Relaxed point defects in BaAl4Sb2O12 (I4/m)

Each is one defect in a periodic cell, named by the atoms that it adds and removes. Nearby atoms may have rearranged, and its site needn't be the most stable one. Unless it was free, the lattice is the bulk crystal's, which may come from another functional.

Sb in place of one Al atom (Al23Ba6O72Sb13, charge +1, atomic moments summing to 0.9 μB), loosely relaxed in r2SCAN:
114
Lattice="-9.8801 0 0 0 -9.8801 0 -4.9401 -4.9401 13.1766" pbc="T T T"
O -1.472 -1.982 0.011
O -7.911 -1.421 0.004
Sb -8.396 -6.492 1.442
O -3.254 -10.262 1.532
O -6.611 -9.486 1.529
Al -3.305 -8.408 1.457
O -6.35 -6.979 1.469
O -10.4 -6.636 1.532
O -3.007 -6.487 1.472
O -6.971 -3.388 1.467
O -9.504 -3.314 1.529
Al -1.495 -3.315 1.451
O -3.398 -2.941 1.476
Al -6.572 -1.462 1.458
Ba -9.941 -9.927 1.891
Ba -4.919 -4.874 2.565
O -4.55 -8.25 2.875
O -2.011 -8.327 2.914
O -1.681 -4.575 2.859
O -1.547 -2.02 2.903
O -5.316 -1.665 2.856
Al -3.457 -1.64 2.935
O -7.873 -1.52 2.911
Al -6.37 -8.274 2.977
O -8.316 -7.922 2.999
Al -1.711 -6.421 2.969
Al -8.242 -3.384 2.962
O -8.154 -5.236 3.063
Sb -6.535 -11.352 4.408
O -3.368 -10.364 4.386
O -6.48 -9.415 4.416
Sb -3.323 -8.42 4.407
O -6.415 -6.932 4.418
O -10.344 -6.505 4.388
O -2.975 -6.421 4.399
O -6.907 -3.435 4.402
Sb -11.358 -3.339 4.393
O -9.412 -3.345 4.402
O -3.466 -2.976 4.378
Sb -8.397 -6.567 4.505
Al -3.454 -11.528 5.833
O -11.431 -11.889 5.86
O -5.304 -11.548 5.931
O -7.872 -11.416 5.877
O -11.867 -8.334 5.868
Al -6.399 -8.255 5.876
O -4.551 -8.216 5.932
O -8.325 -7.903 5.928
Al -11.514 -6.427 5.852
O -11.54 -4.573 5.916
Al -8.238 -3.445 5.854
O -8.206 -5.309 5.981
Ba -4.943 -4.952 6.32
Ba -9.887 -9.908 6.905
O -3.259 -10.252 7.226
O -9.504 -3.261 7.247
Al -6.576 -11.364 7.332
O -6.591 -9.512 7.264
Al -3.291 -8.398 7.332
O -6.48 -6.95 7.322
O -10.244 -6.61 7.251
O -2.928 -6.491 7.298
O -6.939 -3.388 7.305
Al -11.357 -3.307 7.317
O -3.387 -2.944 7.285
Al -8.391 -6.588 7.381
Sb -3.459 -11.484 8.741
O -11.353 -11.854 8.766
O -7.904 -11.355 8.78
O -5.405 -11.445 8.777
O -11.847 -8.403 8.779
Sb -6.412 -8.283 8.794
O -4.465 -8.316 8.778
O -8.4 -7.916 8.8
Sb -11.478 -6.417 8.774
O -8.313 -5.41 8.801
O -11.435 -4.471 8.764
Sb -8.273 -3.462 8.776
Al -11.354 -13.181 10.201
O -13.274 -12.82 10.222
Al -6.582 -11.366 10.217
Al -13.18 -8.385 10.218
Al -8.394 -6.587 10.241
O -12.812 -6.475 10.243
O -6.944 -13.274 10.257
O -9.506 -13.167 10.303
O -13.151 -10.249 10.269
O -6.598 -9.512 10.325
O -6.494 -6.949 10.266
O -10.245 -6.613 10.305
Ba -9.905 -9.86 10.659
Ba -4.95 -4.951 11.241
O -5.34 -11.56 11.649
Al -13.352 -11.535 11.608
O -4.574 -8.156 11.62
O -8.2 -5.329 11.64
O -11.534 -4.575 11.601
Al -8.239 -13.364 11.695
O -11.428 -11.899 11.684
O -7.925 -11.432 11.658
O -11.883 -8.287 11.685
Al -6.427 -8.238 11.718
O -8.334 -7.884 11.706
Al -11.499 -6.413 11.694
O -13.254 -10.257 12.95
Sb -11.308 -13.261 13.128
O -13.328 -12.898 13.088
Sb -6.647 -11.352 13.137
Sb -13.225 -8.311 13.143
O -9.387 -13.302 13.157
O -6.931 -13.338 13.166
O -6.505 -9.414 13.169
O -10.355 -6.478 13.175
Sb -8.403 -6.55 13.175

One interstitial Ba atom (Al48Ba13O144Sb24, charge +2), relaxed in r2SCAN:
229
Lattice="9.8801 -9.8801 0 4.9401 -4.9401 13.1766 -4.9401 -14.8202 4.3922" pbc="T T T"
Al 8.401 -13.179 1.446
Al 6.581 -8.408 1.445
O 6.515 -12.802 1.489
O 6.627 -10.255 1.515
O 3.276 -9.51 1.544
O 3.4 -6.942 1.479
Al 1.483 -6.576 1.458
O 2.921 -3.366 1.486
O 0.369 -3.25 1.526
Ba 4.94 -14.817 2.504
Ba 4.94 -4.94 2.534
O 5.319 -18.09 2.862
Al 8.245 -16.302 2.938
O 8.219 -14.432 2.854
Al 1.646 -13.334 2.938
O 8.377 -11.837 2.927
O 4.58 -11.539 2.862
Al 6.433 -11.505 2.93
O 2.013 -11.428 2.915
O 7.921 -8.377 2.926
O -1.999 -8.328 2.915
Al 3.459 -8.239 2.941
O 5.328 -8.216 2.853
O 1.555 -7.866 2.916
O 1.667 -5.298 2.862
Al 1.626 -3.446 2.933
Sb 3.348 -21.238 4.39
O 6.499 -20.231 4.389
O 3.366 -19.292 4.396
Sb 6.551 -18.279 4.393
O 3.468 -16.791 4.403
O -0.47 -16.384 4.391
Sb 1.485 -16.41 4.403
O -2.975 -16.289 4.373
O 6.92 -16.289 4.395
O 0.476 -13.252 4.394
O 2.973 -13.343 4.395
Sb -1.466 -13.205 4.38
Sb 8.389 -13.229 4.393
O 10.342 -13.202 4.393
O -3.462 -12.846 4.368
O 6.433 -12.827 4.392
Sb 3.342 -11.358 4.393
O 6.555 -10.342 4.393
Ba 9.882 -9.89 4.392
O 3.394 -9.405 4.392
Sb 6.532 -8.393 4.393
O 3.475 -6.905 4.393
O -0.467 -6.484 4.394
Sb 1.482 -6.536 4.392
O 2.951 -3.447 4.392
Ba 4.941 -24.694 5.567
Al 6.422 -21.399 5.836
Al 3.459 -18.124 5.85
Al -1.641 -16.292 5.837
Al 8.243 -16.303 5.848
Al 1.642 -13.335 5.848
Al 3.459 -8.238 5.843
O 4.573 -21.452 5.917
O 2.02 -21.335 5.878
O 7.878 -18.214 5.873
O 5.315 -18.101 5.925
O 1.541 -17.759 5.871
O 1.666 -15.192 5.936
O -1.685 -14.445 5.906
O 8.218 -14.433 5.932
O -1.572 -11.896 5.881
O 8.375 -11.838 5.86
O 4.578 -11.538 5.924
Al 6.431 -11.507 5.856
O 2.01 -11.428 5.871
O 7.922 -8.378 5.859
O 5.328 -8.216 5.932
O 1.554 -7.866 5.869
O 1.665 -5.299 5.923
Al 1.626 -3.446 5.852
Ba 4.932 -14.828 6.293
Ba 4.941 -4.94 6.251
Ba 0.009 -9.874 6.884
O 6.602 -20.149 7.245
O -0.387 -16.485 7.244
O 3.275 -9.509 7.241
O 6.445 -22.745 7.317
Al 3.315 -21.256 7.326
O 3.275 -19.402 7.253
Al 6.578 -18.279 7.329
O 3.386 -16.835 7.308
Al 1.482 -16.463 7.333
O 9.506 -16.482 7.252
O 6.942 -16.368 7.303
O -2.98 -16.324 7.318
O 2.932 -13.273 7.306
Al -1.491 -13.195 7.321
O 0.363 -13.162 7.252
Al 8.4 -13.181 7.34
O 10.249 -13.131 7.259
O 6.512 -12.805 7.295
Al 3.3 -11.366 7.328
O 6.626 -10.256 7.27
Al 6.581 -8.409 7.339
O 3.399 -6.942 7.305
Al 1.482 -6.577 7.327
O 2.92 -3.366 7.299
O 8.387 -21.756 8.784
O 4.479 -21.376 8.784
Sb 6.431 -21.355 8.783
O 1.99 -21.255 8.784
O 7.9 -18.293 8.781
Sb 3.458 -18.166 8.785
O 5.407 -18.217 8.783
O 1.465 -17.796 8.784
Sb -1.59 -16.309 8.785
Sb 8.269 -16.303 8.783
O 1.546 -15.296 8.784
O 11.455 -15.289 8.781
O -1.613 -14.36 8.784
O 8.321 -14.351 8.787
Sb 1.599 -13.344 8.783
Sb 11.472 -13.343 8.787
O 8.403 -11.854 8.808
Sb 6.408 -11.496 8.797
O 1.968 -11.358 8.781
O 4.465 -11.448 8.783
O 7.915 -8.411 8.804
Sb 3.456 -8.29 8.773
O 5.411 -8.317 8.786
O 1.472 -7.91 8.773
Al 8.388 -23.076 10.247
O 6.443 -22.746 10.249
Al 3.314 -21.256 10.243
Al 6.576 -18.28 10.238
Al 1.482 -16.462 10.236
Al 11.351 -16.471 10.228
Al 8.394 -13.195 10.248
Al 3.294 -11.367 10.238
Al 6.576 -8.412 10.239
O 3.38 -6.959 10.248
O 6.9 -26.204 10.251
O 6.602 -20.15 10.322
O 3.273 -19.403 10.315
O 3.385 -16.835 10.261
O -0.387 -16.485 10.325
O 9.502 -16.492 10.314
O 6.94 -16.373 10.261
O 2.928 -13.273 10.262
O 12.807 -13.262 10.252
O 0.36 -13.162 10.314
O 10.252 -13.153 10.325
O 6.484 -12.826 10.268
O 6.609 -10.263 10.327
O 3.27 -9.512 10.311
Ba 9.88 -19.765 10.673
Ba 4.941 -4.94 10.91
Ba 9.88 -9.882 11.052
Ba 4.932 -14.831 11.288
O 5.313 -18.104 11.643
O 1.665 -15.192 11.633
O 11.55 -15.203 11.633
O 8.212 -14.454 11.649
O 4.562 -11.548 11.644
O 5.313 -8.213 11.636
Al 8.239 -26.174 11.732
O 8.193 -24.327 11.662
O 8.305 -21.779 11.687
O 4.571 -21.452 11.652
Al 6.42 -21.401 11.731
O 2.019 -21.336 11.691
O 7.874 -18.22 11.694
Al 3.457 -18.124 11.719
O 1.54 -17.759 11.698
O 11.427 -17.765 11.693
Al 8.236 -16.31 11.721
Al 11.516 -13.352 11.722
Al 1.637 -13.334 11.72
O 8.32 -11.901 11.712
Al 6.41 -11.532 11.732
O 2 -11.427 11.697
Al 3.455 -8.253 11.713
O 7.867 -8.321 11.709
Ba 4.939 -24.697 12.002
O 6.905 -26.17 13.197
Sb 8.411 -23.087 13.189
O 10.352 -23.133 13.176
O 6.416 -22.729 13.201
Sb 3.347 -21.237 13.179
O 6.497 -20.235 13.179
O 3.365 -19.292 13.174
Sb 6.548 -18.284 13.176
O 3.468 -16.792 13.166
O 13.346 -16.791 13.153
O -0.471 -16.384 13.179
Sb 1.485 -16.409 13.167
O 9.409 -16.389 13.177
Sb 11.35 -16.434 13.165
O 6.916 -16.299 13.176
O 12.855 -13.351 13.156
O 2.964 -13.341 13.176
O 10.351 -13.257 13.175
Sb 8.395 -13.232 13.187
O 6.412 -12.849 13.188
Sb 3.332 -11.357 13.177
O 6.516 -10.349 13.179
O 3.383 -9.406 13.174
Sb 6.532 -8.403 13.174
Al 8.244 -26.17 14.632
Al 6.425 -21.389 14.641
O 2.013 -21.32 14.644
Al 3.47 -18.109 14.621
O 1.56 -17.74 14.642
Al 8.243 -16.307 14.633
Al 1.644 -13.332 14.631
O 8.211 -24.319 14.72
O 8.334 -21.756 14.66
O 4.567 -21.428 14.717
O 11.886 -21.302 14.659
O 7.88 -18.214 14.656
O 5.319 -18.093 14.709
O 1.668 -15.188 14.704
O 4.568 -11.537 14.709
Ba 4.949 -14.81 15.064
O 9.508 -26.368 16.029
O 6.61 -20.129 16.042
O 3.272 -19.378 16.027
O 6.954 -26.26 16.102
Al 8.41 -23.051 16.125
O 6.5 -22.682 16.105
Al 3.304 -21.228 16.114
O 3.396 -16.814 16.085
Al 1.487 -16.446 16.105

One Ba vacancy (Al48Ba11O144Sb24, charge -2), relaxed in r2SCAN:
227
Lattice="9.8801 -9.8801 0 4.9401 -4.9401 13.1766 -4.9401 -14.8202 4.3922" pbc="T T T"
Al 8.422 -13.139 1.456
O 6.471 -12.827 1.468
O 6.546 -10.261 1.52
O 3.259 -9.508 1.532
Al 6.619 -8.416 1.457
O 3.381 -6.944 1.482
Al 1.481 -6.577 1.454
O 2.951 -3.415 1.47
O 0.384 -3.338 1.521
Ba 4.965 -14.804 2.504
Ba 4.94 -4.941 2.519
O 5.318 -18.089 2.857
Al 8.241 -16.302 2.94
O 8.205 -14.461 2.855
Al 1.643 -13.339 2.938
O 8.301 -11.914 2.908
O 4.566 -11.555 2.862
Al 6.446 -11.505 2.93
O 2.007 -11.431 2.911
O -2.001 -8.333 2.914
O 7.844 -8.298 2.908
Al 3.458 -8.244 2.94
O 5.298 -8.21 2.857
O 1.545 -7.881 2.917
O 1.671 -5.32 2.866
Al 1.631 -3.44 2.931
Sb 3.321 -21.225 4.393
O 6.516 -20.224 4.396
O 3.375 -19.273 4.384
Sb 6.545 -18.287 4.394
O 3.467 -16.781 4.391
O -0.461 -16.394 4.394
Sb 1.478 -16.428 4.392
O -2.926 -16.328 4.364
O 6.908 -16.299 4.393
O 0.484 -13.251 4.386
O 2.976 -13.347 4.394
O 10.352 -13.276 4.398
Sb -1.47 -13.209 4.394
Sb 8.4 -13.208 4.374
O 6.397 -12.859 4.409
O -3.435 -12.809 4.364
Sb 3.339 -11.362 4.392
O 6.485 -10.351 4.397
O 3.367 -9.414 4.396
Sb 6.55 -8.398 4.375
O 3.459 -6.918 4.4
O -0.471 -6.51 4.394
Sb 1.477 -6.547 4.396
O 2.977 -3.484 4.414
Al 6.398 -21.443 5.849
Al 3.457 -18.123 5.845
Al -1.679 -16.285 5.85
Al 8.238 -16.298 5.843
Al 1.635 -13.338 5.845
Al 6.417 -11.525 5.838
Al 3.457 -8.246 5.849
Al 1.643 -3.464 5.845
O 4.556 -21.364 5.913
O 1.989 -21.286 5.862
O 7.877 -18.204 5.874
O 5.313 -18.081 5.926
O 1.557 -17.757 5.874
O 1.68 -15.192 5.925
O -1.606 -14.44 5.914
O 8.21 -14.447 5.919
O -1.531 -11.874 5.861
O 8.322 -11.894 5.875
O 4.559 -11.548 5.934
O 2.003 -11.427 5.872
O 7.866 -8.323 5.875
O 5.312 -8.215 5.92
O 1.541 -7.883 5.875
O 1.664 -5.323 5.935
Ba 4.937 -14.819 6.274
Ba 4.938 -4.942 6.307
Ba 9.879 -9.88 6.768
Ba -0.023 -9.898 6.897
O 6.615 -20.122 7.249
O -0.359 -16.491 7.249
O 6.602 -10.259 7.247
O 6.519 -22.668 7.301
Al 3.309 -21.263 7.323
O 3.268 -19.382 7.257
Al 6.575 -18.28 7.331
O 3.394 -16.82 7.309
Al 1.481 -16.458 7.332
O 9.5 -16.488 7.252
O -2.905 -16.404 7.3
O 6.94 -16.366 7.307
O 2.936 -13.27 7.307
Al -1.506 -13.195 7.323
Al 8.402 -13.184 7.322
O 10.26 -13.16 7.258
O 0.375 -13.145 7.255
O 6.481 -12.824 7.307
Al 3.296 -11.358 7.334
O 3.271 -9.502 7.262
Al 6.576 -8.399 7.324
O 3.388 -6.944 7.305
Al 1.477 -6.585 7.335
O 2.942 -3.397 7.309
O 8.422 -21.723 8.802
Sb 6.419 -21.374 8.767
O 4.467 -21.306 8.791
O 1.963 -21.217 8.806
O 7.908 -18.28 8.786
Sb 3.46 -18.156 8.786
O 5.409 -18.189 8.786
O 1.478 -17.785 8.791
Sb -1.612 -16.304 8.768
Sb 8.271 -16.296 8.785
O 1.572 -15.289 8.788
O 11.436 -15.294 8.786
O -1.546 -14.35 8.789
O 8.312 -14.349 8.781
Sb 1.601 -13.342 8.784
Sb 11.5 -13.345 8.793
O 8.4 -11.858 8.779
Sb 6.417 -11.488 8.78
O 1.969 -11.355 8.788
O 4.467 -11.446 8.785
O 7.899 -8.404 8.778
Sb 3.465 -8.261 8.796
O 5.411 -8.324 8.783
O 1.473 -7.906 8.786
Al 8.403 -23.057 10.231
Al 3.296 -21.237 10.237
Al 6.577 -18.283 10.235
Al 1.479 -16.458 10.241
Al 11.367 -16.454 10.247
Al 8.397 -13.18 10.235
Al 3.3 -11.364 10.238
Al 6.575 -8.394 10.244
O 6.953 -26.258 10.267
O 6.497 -22.687 10.268
O 6.607 -20.134 10.31
O 3.274 -19.378 10.326
O 3.394 -16.82 10.266
O -0.373 -16.485 10.313
O 9.5 -16.483 10.314
O 6.938 -16.367 10.264
O 2.938 -13.276 10.261
O 12.815 -13.269 10.278
O 0.382 -13.155 10.325
O 10.25 -13.15 10.314
O 6.483 -12.823 10.259
O 6.6 -10.261 10.311
O 3.266 -9.51 10.317
O 3.389 -6.946 10.278
Ba 9.877 -19.762 10.663
Ba 4.937 -14.819 11.291
O 8.218 -24.321 11.641
O 5.316 -18.091 11.643
O 11.534 -15.193 11.649
O 8.205 -14.445 11.641
O 4.564 -11.556 11.641
O 5.314 -8.23 11.65
Al 8.242 -26.181 11.717
O 8.34 -21.756 11.699
O 4.559 -21.421 11.65
Al 6.418 -21.397 11.715
O 1.997 -21.303 11.701
O 7.873 -18.212 11.693
Al 3.459 -18.12 11.727
O 1.55 -17.758 11.698
O 11.4 -17.765 11.685
Al 8.238 -16.3 11.722
O 1.672 -15.2 11.653
Al 1.644 -13.344 11.726
Al 11.514 -13.324 11.726
O 8.328 -11.885 11.689
Al 6.422 -11.523 11.72
O 2.003 -11.433 11.696
O 7.887 -8.363 11.682
Al 3.449 -8.246 11.727
Ba 4.939 -4.94 11.759
O 13.316 -16.833 13.148
O 12.806 -13.312 13.148
O 6.92 -26.177 13.171
Sb 8.404 -23.091 13.173
O 10.354 -23.138 13.176
O 6.422 -22.72 13.172
Sb 3.32 -21.237 13.185
O 6.507 -20.229 13.172
O 3.384 -19.287 13.179
Sb 6.546 -18.281 13.177
O 3.466 -16.794 13.176
O -0.472 -16.376 13.175
Sb 1.474 -16.441 13.188
O 9.395 -16.389 13.169
Sb 11.35 -16.432 13.177
O 6.903 -16.296 13.174
O 2.973 -13.346 13.175
Sb 8.403 -13.211 13.177
O 10.341 -13.247 13.177
O 6.413 -12.859 13.173
Sb 3.335 -11.356 13.178
O 6.504 -10.367 13.169
O 3.365 -9.418 13.178
Sb 6.56 -8.415 13.177
Al 8.244 -26.185 14.637
Al 6.426 -21.397 14.628
Al 3.453 -18.127 14.64
Al 8.247 -16.302 14.63
Al 1.641 -13.339 14.63
O 8.22 -24.319 14.704
O 8.34 -21.756 14.651
O 4.571 -21.43 14.706
O 2.006 -21.312 14.67
O 11.882 -21.317 14.654
O 7.88 -18.213 14.653
O 5.318 -18.096 14.707
O 1.551 -17.755 14.67
O 1.675 -15.192 14.709
O 4.566 -11.561 14.71
Ba 4.942 -24.698 15.003
Ba 4.945 -14.82 15.063
O 9.506 -26.351 16.042
O 6.614 -20.133 16.033
O 3.287 -19.388 16.042
O 6.934 -26.218 16.074
Al 8.4 -23.054 16.113
O 6.493 -22.694 16.081
Al 3.307 -21.256 16.118
O 3.419 -16.816 16.078
Al 1.491 -16.455 16.12
